Relaxed point defects in BaCu9Ga4 (I4/mcm)

Each is one defect in a periodic cell, named by the atoms that it adds and removes. Nearby atoms may have rearranged, and its site needn't be the most stable one. Unless it was free, the lattice is the bulk crystal's, which may come from another functional.

One Cu vacancy (Ba4Cu35Ga16), relaxed in r2SCAN:
55
Lattice="4.1552 -4.1552 -5.9845 -4.1552 4.1552 -5.9845 8.3105 8.3105 -11.969" pbc="T T T"
Ga 6.811 5.654 -19.366
Ga 5.66 9.815 -19.372
Cu 10.758 4.693 -17.954
Cu 4.681 5.876 -17.954
Cu 8.849 6.603 -17.954
Cu 6.589 7.785 -17.954
Ga 6.811 5.654 -16.541
Ga 5.66 9.815 -16.535
Cu 7.362 3.207 -15.814
Cu 9.259 5.103 -15.814
Cu 5.1 7.366 -15.813
Cu 3.211 9.255 -15.813
Ba 4.144 4.144 -14.961
Cu 9.255 3.211 -14.11
Cu 7.366 5.1 -14.11
Cu 3.207 7.362 -14.109
Cu 5.103 9.259 -14.109
Ga 2.641 1.514 -13.366
Ga 6.806 2.651 -13.388
Ga 5.654 6.811 -13.381
Ga 1.467 5.622 -13.341
Cu 6.596 0.524 -11.969
Cu 0.513 1.785 -11.969
Cu 4.679 2.441 -11.969
Cu 2.37 3.643 -11.969
Cu 8.31 4.155 -11.969
Cu 5.876 4.681 -11.969
Cu 3.617 5.862 -11.969
Cu 7.785 6.589 -11.969
Cu 1.707 7.772 -11.969
Cu 4.155 8.31 -11.969
Ga 2.641 1.514 -10.572
Ga 6.806 2.651 -10.55
Ga 1.467 5.622 -10.597
Ga 5.654 6.811 -10.557
Cu 0.926 3.229 -9.856
Cu -0.926 5.081 -9.856
Cu 3.221 -0.935 -9.821
Cu 5.09 0.935 -9.821
Ba 0.011 0.011 -8.977
Ba 4.144 4.144 -8.977
Cu 5.081 -0.926 -8.098
Cu 3.229 0.926 -8.098
Cu -0.935 3.221 -8.132
Cu 0.935 5.09 -8.132
Ga 2.689 -1.467 -7.356
Ga 1.514 2.641 -7.382
Cu 1.785 0.513 -5.985
Cu -0.524 1.714 -5.985
Cu 3.643 2.37 -5.985
Cu -2.441 3.631 -5.985
Cu 0 4.155 -5.985
Ga 2.689 -1.467 -4.613
Ga 1.514 2.641 -4.587
Ba 0.011 0.011 -2.992

One Ba vacancy (Ba3Cu36Ga16), relaxed in r2SCAN:
55
Lattice="4.1552 -4.1552 -5.9845 -4.1552 4.1552 -5.9845 8.3105 8.3105 -11.969" pbc="T T T"
Ga 6.854 5.724 -19.418
Ga 5.77 9.757 -19.432
Cu 10.732 4.691 -17.976
Cu 4.704 5.906 -17.965
Cu 6.639 7.8 -17.965
Cu 4.214 8.369 -17.954
Cu 8.847 6.577 -17.931
Ga 6.801 5.652 -16.55
Ga 5.602 9.925 -16.475
Cu 7.369 3.205 -15.816
Cu 9.25 5.082 -15.819
Cu 5.105 7.385 -15.818
Cu 3.222 9.272 -15.817
Ba 4.155 4.155 -14.961
Cu 9.272 3.222 -14.106
Cu 7.385 5.105 -14.104
Cu 3.205 7.369 -14.106
Cu 5.082 9.25 -14.104
Ga 2.658 1.51 -13.372
Ga 6.835 2.662 -13.372
Ga 1.476 5.648 -13.372
Ga 5.652 6.801 -13.372
Cu 4.168 0.013 -11.969
Cu 6.61 0.527 -11.96
Cu 0.511 1.671 -11.957
Cu 4.683 2.454 -11.978
Cu 2.404 3.607 -11.958
Cu 5.906 4.704 -11.958
Cu 3.628 5.856 -11.978
Cu 7.8 6.639 -11.957
Cu 1.701 7.783 -11.96
Cu 4.142 8.298 -11.969
Ga 6.817 2.68 -10.567
Ga 1.493 5.631 -10.567
Ga 2.587 1.457 -10.505
Ga 5.724 6.854 -10.505
Cu 3.215 -0.927 -9.834
Cu 5.097 0.951 -9.832
Cu 0.933 3.194 -9.832
Cu -0.95 5.081 -9.834
Ba 4.155 4.155 -8.977
Cu 5.081 -0.95 -8.12
Cu 3.194 0.933 -8.122
Cu -0.927 3.215 -8.119
Cu 0.951 5.097 -8.122
Ga 2.54 -1.447 -7.463
Ga 1.457 2.587 -7.449
Cu 4.097 -0.058 -5.985
Cu 1.671 0.511 -5.996
Cu -0.536 1.734 -5.962
Cu 3.607 2.404 -5.996
Cu -2.421 3.619 -6.007
Ga 1.51 2.658 -4.581
Ga 2.709 -1.615 -4.506
Ba 0 0 -2.992

One Ga vacancy (Ba4Cu36Ga15), relaxed in r2SCAN:
55
Lattice="4.1552 -4.1552 -5.9845 -4.1552 4.1552 -5.9845 8.3105 8.3105 -11.969" pbc="T T T"
Ga 6.819 5.663 -19.385
Ga 5.654 9.81 -19.355
Cu 10.756 4.687 -17.956
Cu 4.681 5.858 -17.963
Cu 8.843 6.601 -17.956
Cu 6.579 7.779 -17.951
Ga 6.813 5.667 -16.554
Ga 5.65 9.806 -16.536
Cu 7.44 3.285 -15.82
Cu 9.283 5.128 -15.808
Cu 5.097 7.358 -15.82
Cu 3.203 9.253 -15.82
Ba 4.194 4.077 -15.016
Cu 9.264 3.207 -14.104
Cu 7.363 5.109 -14.104
Cu 3.201 7.356 -14.128
Cu 5.096 9.251 -14.11
Ga 2.633 1.482 -13.37
Ga 6.792 2.637 -13.403
Ga 5.663 6.819 -13.401
Ga 1.507 5.662 -13.316
Cu 6.598 0.523 -11.952
Cu 0.534 1.765 -11.963
Cu 4.678 2.443 -11.952
Cu 2.464 3.63 -12.01
Cu 8.293 4.137 -11.975
Cu 5.858 4.681 -11.979
Cu 3.615 5.887 -12.006
Cu 7.779 6.579 -11.966
Cu 1.732 7.77 -12.006
Cu 4.157 8.313 -11.974
Cu 4.139 -0.016 -11.912
Cu 0.099 4.254 -11.867
Ga 6.806 2.651 -10.554
Ga 5.667 6.813 -10.569
Ga 2.654 1.508 -10.545
Cu 3.205 -0.95 -9.806
Cu 5.111 0.956 -9.801
Cu 0.928 3.195 -9.808
Cu -0.96 5.083 -9.808
Ba 0.005 -0.003 -8.977
Ba 4.077 4.194 -9.032
Cu 5.094 -0.923 -8.098
Cu 3.232 0.938 -8.098
Cu -0.945 3.21 -8.115
Cu 0.894 5.049 -8.048
Ga 2.674 -1.481 -7.373
Ga 1.482 2.633 -7.385
Cu 1.765 0.534 -5.979
Cu -0.522 1.702 -5.97
Cu 3.63 2.464 -6.025
Cu -2.453 3.633 -5.97
Ga 2.673 -1.482 -4.597
Ga 1.508 2.654 -4.56
Ba -0.003 0.005 -2.992
